Relaxed structures: amorphous Ge5Se65Te30

A learned potential made each cell by melting and quenching, and DFT then relaxed it at 0 K.

A cell of the glass, with its volume free (Ge5Se65Te30), relaxed in r2SCAN+rVV10:
100
Lattice="14.8192 0 0 0 14.8192 0 0 0 14.8192" pbc="T T T"
Se 4.283 6.696 0.038
Ge 7.599 0.815 0.197
Se 1.331 1.135 0.309
Se 5.246 1.195 0.41
Se 5.479 10.584 0.536
Te 2.318 3.52 0.603
Te 9.504 8.756 0.72
Te 7.56 4.936 0.779
Se 1.947 9.591 0.823
Se 0.214 13.092 0.817
Se 10.664 2.065 1.035
Se 1.388 7.349 1.189
Se 0.352 4.391 1.96
Te 12.638 13.275 1.95
Se 9.997 10.876 2.115
Se 8.594 1.656 2.179
Te 7.893 12.448 2.169
Te 4.984 14.563 2.492
Se 12.308 1.687 2.627
Te 13.304 10.277 2.86
Se 1.253 13.004 2.926
Se 6.97 5.98 3.02
Se 1.855 0.398 3.484
Se 13.975 7.823 3.503
Se 12.359 3.878 3.687
Se 9.013 6.708 3.923
Se 4.744 9.967 3.893
Se 1.215 4.989 4.075
Se 10.329 13.28 4.313
Se 4.195 3.302 4.4
Te 3.774 7.666 4.381
Te 5.937 1.459 4.494
Se 14.709 1.101 4.742
Te 12.186 6.798 4.959
Te 9.132 2.817 5.259
Te 9.678 9.297 5.351
Se 13.245 10.792 5.444
Te 7.928 11.57 5.464
Ge 0.807 3.135 5.554
Te 12.424 13.197 5.725
Te 3.672 13.738 5.806
Se 11.591 3.436 5.857
Se 1.804 8.148 5.863
Se 2.222 11.65 5.943
Se 5.737 10.339 6.059
Se 3.032 2.696 6.389
Te 9.168 0.587 6.747
Te 8.011 7.493 6.756
Se 13.288 7.054 7.216
Se 6.446 4.617 7.315
Se 14.325 3.792 7.384
Se 5.378 13.179 7.675
Te 0.566 12.012 7.862
Se 2.931 8.476 8
Te 11.96 9.113 8.093
Se 1.638 4.939 8.453
Te 8.584 4.198 8.69
Se 1.349 1.12 8.963
Te 4.492 4.288 8.973
Se 9.933 11.288 9.019
Se 4.912 0.177 9.126
Se 8.379 1.764 9.067
Se 6.298 10.269 9.109
Se 7.701 8.297 9.186
Se 14.06 0.122 9.449
Se 1.092 8.508 9.354
Te 10.945 13.661 9.496
Se 2.236 12.072 9.8
Ge 2.782 14.376 10.035
Se 0.989 6.214 10.229
Te 12.449 1.885 10.335
Se 11.834 5.865 10.287
Ge 8.002 11.377 10.427
Se 12.167 8.217 10.485
Se 7.625 13.711 10.855
Se 5.348 5.565 11.061
Te 13.259 11.558 11.31
Se 9.839 13.757 11.789
Te 6.211 1.92 11.883
Te 10.001 5.198 11.863
Te 4.87 11.493 11.877
Se 3.836 9.165 12.074
Se 3.116 0.099 12.327
Se 4.702 3.832 12.539
Se 7.854 10.233 12.533
Se 0.926 0.967 12.832
Se 0.062 10.384 12.827
Se 12.534 1.833 12.908
Se 12.807 13.45 12.991
Se 10.053 9.317 13.13
Se 8.343 2.26 13.245
Te 13.494 4.14 13.561
Te 6.669 6.865 13.832
Se 11.29 5.305 14.1
Se 14.813 7.01 14.072
Te 13.287 9.049 14.344
Se 4.197 12.236 14.253
Ge 3.934 9.005 14.462
Se 7.922 13.329 14.535
Se 11.581 12.196 14.654

A cell of the glass, with its volume free (Ge5Se65Te30), relaxed in r2SCAN+rVV10:
100
Lattice="14.7093 0 0 0 14.7093 0 0 0 14.7093" pbc="T T T"
Se 13.002 2.704 0.241
Se 9.491 11.764 0.238
Se 9.863 0.51 0.344
Se 9.487 4.32 0.351
Se 12.748 6.425 0.44
Se 1.327 10.943 0.423
Te 10.821 8.165 0.561
Se 4.819 5.096 0.758
Se 6.997 1.7 1.111
Se 7.895 10.372 1.101
Ge 10.827 2.533 1.21
Se 1.61 3.781 1.243
Se 4.126 8.173 1.27
Se 14.605 7.536 1.357
Te 13.75 13.845 1.405
Se 3.553 0.25 1.578
Te 4.949 2.865 2.141
Ge 14.348 2.959 2.179
Se 8.586 5.416 2.241
Te 5.805 11.504 2.402
Ge 10.217 14.517 2.6
Te 2.171 12.08 2.657
Se 11.897 12.822 2.819
Se 5.475 9.068 2.967
Se 14.659 0.815 3.267
Se 7.345 3.838 3.403
Te 2.537 5.06 3.444
Ge 0.196 6.226 3.38
Se 10.771 1.946 3.525
Se 8.417 13.204 3.459
Se 13.299 4.491 3.699
Te 11.633 8.615 3.877
Se 0.189 11.021 3.9
Se 9.166 8.334 4.194
Se 5.381 0.526 4.446
Te 2.034 9.018 4.398
Se 2.417 1.501 4.577
Se 7.563 14.687 5.088
Se 3.682 6.919 5.297
Se 0.085 7.558 5.344
Se 12.073 10.483 5.446
Te 3.498 13.582 5.547
Se 8.271 4.923 5.877
Te 9.028 10.24 6.151
Se 5.106 11.565 6.347
Se 3.032 2.786 6.499
Se 10.464 13.962 6.63
Se 0.889 3.765 6.685
Se 11.3 6.521 6.698
Te 1.148 11.619 6.715
Se 6.238 4.283 6.82
Te 13.496 13.07 7.006
Te 6.909 8.656 7.138
Se 6.459 1.977 7.33
Se 14.255 1.955 7.311
Se 2.656 6.945 7.461
Te 10.461 1.414 8
Te 9.498 5.528 8.142
Te 8.779 12.556 8.058
Te 13.384 5.811 8.317
Te 2.944 0.17 8.516
Se 5.802 12.236 8.489
Te 13.261 9.296 8.584
Se 4.381 7.195 9.003
Se 8.244 7.691 9.045
Se 12.626 11.72 9.046
Se 7.647 1.836 9.325
Te 1.932 12.408 9.398
Te 1.268 4.62 9.688
Te 13.742 2.632 9.802
Se 11.813 0.536 9.926
Se 4.978 5.073 9.925
Se 0.725 9.171 9.961
Te 4.314 10.817 10.125
Te 12.019 6.552 10.659
Se 2.66 1.442 10.807
Se 5.775 2.03 10.931
Se 6.748 9.613 11.24
Se 0.387 1.013 11.33
Se 8.668 4.681 11.308
Se 7.031 11.91 11.892
Se 10.255 3.133 11.974
Ge 3.944 5.403 12.065
Se 7.193 0.536 12.166
Se 12.242 4.58 12.189
Se 1.612 4.849 12.247
Te 13.893 12.552 12.203
Te 0.138 8.775 12.464
Se 9.223 12.176 12.506
Se 3.644 7.701 12.645
Se 12.813 10.237 12.611
Te 3.02 13.512 12.649
Se 9.805 8.162 12.907
Te 7.864 6.423 13.043
Se 5.524 4.171 13.383
Se 12.435 13.936 13.611
Te 5.671 8.76 13.822
Se 3.265 11.223 13.901
Te 5.787 0.027 14.26
Se 1.992 0.231 14.538

A cell of the glass, with its volume free (Ge5Se65Te30), relaxed in r2SCAN+rVV10:
100
Lattice="14.7857 0 0 0 14.7857 0 0 0 14.7857" pbc="T T T"
Se 11.35 0.121 0.11
Se 11.441 6.076 0.146
Se 0.891 6.32 0.388
Se 6.822 10.627 0.671
Se 2.13 12.141 0.829
Te 1.831 14.676 0.988
Te 6.617 1.182 1.243
Te 14.297 9.863 1.171
Te 9.221 9.661 1.314
Se 8.239 6.21 1.424
Se 5.333 3.366 1.454
Te 9.301 3.806 1.936
Te 1.485 8.178 2.067
Se 4.427 6.489 2.412
Se 5.495 9.876 2.395
Ge 11.494 0.006 2.499
Te 12.465 6.457 2.587
Se 12.312 8.946 2.664
Se 13.474 1.314 2.77
Se 11.586 12.434 2.9
Se 1.803 4.169 3.147
Se 9.602 1.109 3.309
Se 2.371 0.146 3.537
Te 6.851 6.277 3.59
Te 14.644 11.846 3.624
Se 7.872 12.539 3.717
Se 9.236 8.944 4.116
Te 5.507 11.84 4.141
Se 2.17 10.726 4.188
Te 3.504 2.883 4.368
Ge 0.143 0.492 4.451
Se 8.638 4.511 4.606
Se 14.619 4.092 4.683
Te 3.624 7.056 4.818
Ge 9.197 11.135 5.158
Se 11.346 12.226 5.342
Se 4.798 4.966 5.618
Te 10.91 2.579 5.707
Se 14.398 13.413 5.737
Se 7.941 0.153 5.775
Se 0.312 2.289 6.037
Te 10.065 6.831 6.014
Te 14.47 7.07 6.061
Se 1.828 10.267 6.508
Se 4.452 0.443 6.56
Se 14.409 9.553 6.72
Se 6.355 13.984 7.217
Se 8.124 10.93 7.286
Te 8.947 1.82 7.543
Se 11.993 4.142 7.479
Se 8.277 5.801 7.547
Se 11.281 8.452 7.68
Se 5.369 8.841 7.754
Se 3.408 7.557 8.073
Se 11.8 12.002 8.224
Se 0.463 6.186 8.325
Te 3.605 2.017 8.395
Se 10.456 14.174 8.354
Te 5.648 3.945 8.487
Ge 10.109 10.373 8.46
Se 1.595 14.3 8.681
Te 4.677 10.943 9.011
Se 0.165 2.86 9.242
Se 14.367 0.587 9.32
Se 8.518 7.148 9.638
Te 10.705 3.82 9.708
Se 13.346 6.142 9.72
Te 3.793 6.01 10.102
Se 13.019 8.35 10.515
Te 0.946 11.028 10.578
Se 5.459 0.552 10.68
Se 9.672 10.043 10.795
Te 10.222 14.69 10.819
Te 6.677 2.84 10.867
Te 2.501 13.289 10.899
Se 11.823 1.892 11.025
Se 13.505 12.284 11.064
Se 8.096 11.754 11.224
Se 1.221 3.396 11.256
Se 7.399 5.996 11.302
Se 1.803 7.283 11.437
Te 5.865 10.532 11.44
Te 9.608 4.982 12.535
Se 6.795 14.508 12.457
Te 14.056 3.98 12.776
Se 13.728 8.402 12.751
Se 0.485 0.221 12.935
Se 2.814 9.762 12.893
Se 3.7 4.475 13.091
Se 13.935 13.051 13.217
Ge 2.628 6.553 13.537
Se 3.73 11.774 13.819
Se 11.656 8.146 13.886
Se 9.027 3.07 13.989
Se 4.267 8.158 14.102
Se 5.307 14.608 14.32
Se 14.368 1.978 14.353
Te 5.852 5.088 14.392
Se 10.29 11.246 14.354
Te 9.238 13.536 14.734

A cell of the glass, with its volume free (Ge5Se65Te30), relaxed in r2SCAN+rVV10:
100
Lattice="14.7537 0 0 0 14.7537 0 0 0 14.7537" pbc="T T T"
Se 0.948 2.565 0.16
Se 11.037 12.926 0.356
Se 2.989 8.989 0.598
Se 7.021 12.209 0.584
Se 12.351 7.659 0.952
Se 13.886 14.013 1.085
Ge 8.36 14.095 1.196
Te 14.47 11.547 1.4
Se 10.373 6.45 1.615
Se 2.039 5.872 1.93
Se 4.517 13.387 1.996
Te 1.18 0.367 2.211
Te 11.955 1.913 2.229
Se 13.262 4.142 2.186
Se 7.161 1.01 2.424
Se 10.332 13.613 2.542
Se 3.877 2.812 2.742
Te 5.335 9.221 2.671
Te 8.884 9.671 2.929
Se 11.268 10.583 2.943
Se 1.734 3.83 2.967
Se 12.679 8.664 3.015
Se 6.54 5.388 3.196
Te 3.454 11.353 3.21
Se 8.65 4.055 3.338
Ge 5.888 14.198 3.756
Se 14.268 11.961 3.946
Te 12.159 5.276 4.169
Se 13.106 1.035 4.329
Se 1.371 13.351 4.26
Se 5.096 4.056 4.357
Te 1.55 9.041 4.638
Se 7.291 12.59 4.714
Se 8.21 2.636 5.074
Se 3.136 7.138 5.194
Te 5.46 8.302 5.306
Se 4.49 0.52 5.386
Se 8.541 9.371 5.42
Te 9.091 6.842 5.786
Se 9.85 14.66 5.826
Se 13.775 4.454 5.977
Se 11.631 1.431 6.125
Se 13.048 9.964 6.424
Te 5.605 11.681 6.628
Se 10.903 12.675 6.709
Se 14.607 6.476 6.867
Se 2.679 3.347 7.029
Te 9.216 3.692 7.236
Te 0.887 9.897 7.214
Te 5.422 14.262 7.568
Se 9.334 11.427 7.914
Se 1.128 1.898 8.118
Te 11.644 8.77 8.11
Se 5.766 5.215 8.322
Se 4.856 8.232 8.305
Se 8.549 7.103 8.363
Se 13.873 14.384 8.524
Se 7.195 3.269 8.715
Te 3.575 10.71 8.692
Se 13.304 6.875 8.753
Se 7.087 8.842 8.946
Se 14.266 3.366 8.996
Ge 3.801 4.046 8.988
Se 2.396 13.168 9.114
Te 0.062 12.241 9.542
Te 11.482 14.715 9.487
Se 8.6 0.756 10.089
Se 11.022 4.334 10.051
Se 2.545 5.737 10.145
Se 4.256 2.089 10.313
Se 9.398 11.707 10.271
Te 0.74 8.634 10.771
Te 7.28 13.041 10.814
Te 0.535 4.433 11.085
Te 8.681 5.458 11.114
Se 5.838 10.794 11.178
Se 12.188 0.881 11.76
Ge 10.823 2.822 11.82
Se 2.681 10.197 11.838
Se 6.128 6.25 11.927
Se 8.527 2.032 12.072
Te 12.134 10.331 12.086
Te 13.817 12.426 12.307
Te 4.561 3.48 12.479
Te 4.308 13.96 12.527
Se 13.856 8.456 12.641
Se 9.859 7.049 12.725
Se 1.256 1.614 12.778
Te 6.873 9.394 13.088
Se 1.85 14.133 13.323
Se 3.492 7.387 13.746
Se 11.734 3.725 13.856
Se 1.892 10.732 13.918
Te 5.157 1.242 14.103
Te 1.932 5.215 14.142
Se 8.65 10.921 14.054
Se 9.741 14.719 14.057
Ge 10.045 5.317 14.325
Te 6.16 5.783 14.487
Se 8.074 4.036 14.612

A cell of the glass, with its volume free (Ge5Se65Te30), relaxed in r2SCAN+rVV10:
100
Lattice="14.8099 0 0 0 14.8099 0 0 0 14.8099" pbc="T T T"
Se 10.471 7.627 0.185
Te 3.463 12.705 0.23
Se 12.631 2.248 0.28
Te 3.966 4.692 0.738
Se 3.96 2.05 0.851
Se 4.902 9.184 0.889
Te 9.347 10.014 0.906
Se 11.539 14.027 0.865
Se 6.048 1.15 1.21
Se 0.263 12.286 1.282
Te 7.915 12.695 1.338
Se 14.613 1.466 1.395
Se 7.617 4.448 1.92
Se 0.748 3.446 2.185
Ge 12.915 12.677 2.25
Se 9.735 14.241 2.39
Se 1.118 8.404 2.549
Te 10.162 4.663 2.61
Se 12.394 10.387 2.647
Ge 14.801 10.413 2.768
Se 3.869 12.724 2.788
Te 11.126 2.131 3.517
Te 2.269 14.516 3.535
Se 13.082 5.81 3.669
Se 6.712 10.497 3.659
Se 6.366 4.157 3.866
Se 3.95 1.571 3.958
Se 8.213 8.732 3.999
Te 5.273 6.539 4.15
Se 14.644 4.097 4.243
Se 2.877 5.723 4.291
Se 13.25 13.903 4.312
Se 4.587 9.664 4.709
Se 7.88 0.221 4.778
Se 9.494 5.627 4.894
Se 0.733 11.161 4.931
Te 1.626 8.772 5.26
Se 9.497 1.731 5.46
Ge 11.755 5.595 5.669
Se 8.542 12.821 5.752
Te 12.448 12.193 6.009
Se 4.353 1.342 6.291
Te 9.127 9.101 6.491
Se 5.396 14.06 6.55
Se 2.848 5.425 6.706
Se 12.199 3.626 6.93
Se 5.302 9.86 6.966
Se 10.419 13.403 6.99
Se 12.143 7.431 7.114
Te 1.544 3.296 7.323
Se 14.413 6.762 7.303
Se 6.703 3.377 7.44
Te 6.884 7.895 7.529
Se 3.619 12.776 7.507
Se 1.471 9.922 7.819
Ge 14.125 4.51 8.041
Se 8.367 4.905 8.345
Se 0.353 1.025 9.193
Te 3.081 8.61 9.171
Te 12.997 14.127 9.176
Te 5.337 2.5 9.364
Se 9.837 1.599 9.541
Te 10.539 9.917 9.464
Se 3.349 13.97 9.468
Se 3.69 4.432 9.897
Se 6.762 11.446 9.865
Te 9.168 12.515 10.331
Te 7.714 0.291 10.365
Se 13.801 4.372 10.394
Se 6.922 9.15 10.5
Te 8.833 3.815 10.586
Se 1.643 7.04 10.684
Se 10.479 7.929 11.028
Se 2.89 10.439 11.014
Se 0.215 2.29 11.076
Se 7.096 6.249 11.13
Se 13.857 9.828 11.1
Te 11.952 0.042 11.519
Te 5.076 13.516 11.459
Te 1.002 13.067 11.805
Te 12.9 7.596 11.922
Ge 1.169 9.047 11.92
Se 4.46 4.831 12.074
Se 3.983 0.948 12.154
Te 11.428 4.411 12.516
Se 1.765 0.47 12.945
Se 7.582 9.445 12.863
Te 13.493 13.113 13.225
Te 2.261 4.344 13.435
Te 8.621 13.043 13.387
Te 6.845 7.097 13.507
Se 10.371 11.116 13.621
Se 7.017 1.218 13.788
Te 3.86 7.753 13.887
Se 9.35 4.206 14.11
Se 9.236 1.81 14.175
Se 1.283 8.835 14.212
Se 13.223 4.465 14.425
Se 5.426 11.196 14.522
Se 12.713 7.956 14.559

A cell of the glass, with its volume free (Ge5Se65Te30), relaxed in r2SCAN+rVV10:
100
Lattice="14.8424 0 0 0 14.8424 0 0 0 14.8424" pbc="T T T"
Te 4.905 9.891 0.017
Te 13.764 13.605 0.002
Ge 2.642 14.562 0.001
Se 1.755 3.791 0.238
Se 2.114 9.436 0.225
Te 1.888 6.998 0.562
Se 12.063 7.39 0.62
Te 9.792 3.962 0.812
Se 10.597 9.155 0.963
Se 7.364 1.348 1.127
Se 3.768 1.432 1.192
Se 12.908 3.503 1.271
Se 2.518 12.534 1.26
Se 11.832 11.09 1.422
Se 10.791 0.77 1.933
Se 5.586 0.024 1.961
Te 0.458 2.56 2.007
Te 6.484 6.671 2.064
Se 5.899 10.416 2.174
Se 12.936 14.54 2.203
Te 8.063 12.775 2.71
Se 9.751 5.856 3.143
Se 0.256 10.578 3.254
Se 3.247 12.976 3.442
Se 9.684 14.6 3.705
Te 4.533 7.812 3.777
Te 12.618 10.894 3.896
Se 0.779 4.126 4.008
Te 11.184 4.116 4.145
Te 3.328 3.486 4.157
Se 6.413 2.485 4.344
Se 9.549 10.003 4.368
Se 12.684 7.716 4.582
Ge 1.236 12.288 4.564
Se 0.156 14.382 4.797
Se 7.379 13.021 5.319
Se 7.568 4.153 5.586
Se 12.79 5.627 5.637
Te 4.083 5.682 5.566
Ge 10.844 8.612 5.829
Te 7.258 7.655 5.902
Se 9.62 3.087 5.988
Se 12.695 1.886 6.118
Te 2.026 8.969 6.069
Te 12.71 14.298 6.085
Ge 8.513 11.145 6.177
Se 4.162 14.427 6.276
Ge 5.695 1.433 6.403
Se 1.614 11.477 6.756
Se 9.556 6.932 6.911
Se 6.876 9.747 7.268
Se 11.965 10.162 7.29
Se 7.704 0.815 7.567
Se 10.228 11.698 7.808
Se 4.809 3.033 7.921
Se 14.475 7.595 8.003
Se 3.442 8.46 8.01
Se 5.33 13.228 7.961
Te 1.197 14.451 8.169
Se 12.543 4.111 8.421
Se 13.643 13.63 8.437
Te 7.152 2.849 9.148
Te 1.444 6.91 9.45
Te 3.552 12.04 9.458
Te 12.035 6.359 9.571
Te 8.544 7.797 9.813
Se 10.407 14.592 9.896
Se 2.025 2.997 9.961
Se 13.106 2.496 10.058
Se 9.645 5.557 10.328
Se 0.698 10.847 10.313
Te 8.118 13.424 10.404
Se 4.768 5.764 10.779
Se 5.446 11.397 10.862
Te 2.063 14.064 11.099
Se 6.778 1.504 11.152
Se 0.04 3.475 11.188
Se 9.204 11.241 11.22
Se 3.179 1.553 11.347
Se 5.087 8.02 11.364
Te 1.436 8.596 11.723
Se 12.212 11.687 11.828
Se 11.873 8.605 11.873
Te 11.753 14.325 12.024
Se 7.363 8.062 12.089
Se 14.509 11.54 12.328
Se 11.831 4.802 12.685
Te 7.356 3.829 12.789
Se 4.866 4.497 12.77
Se 1.819 6.106 12.99
Se 3.835 13.549 13.077
Te 10.557 2.669 13.176
Se 13.327 8.129 13.528
Te 8.124 11.021 13.539
Se 7.967 0.323 13.95
Se 0.496 0.629 14.111
Te 14.033 4.896 14.154
Se 8.431 5.754 14.453
Se 5.313 7.284 14.767
Te 9.423 13.152 14.804
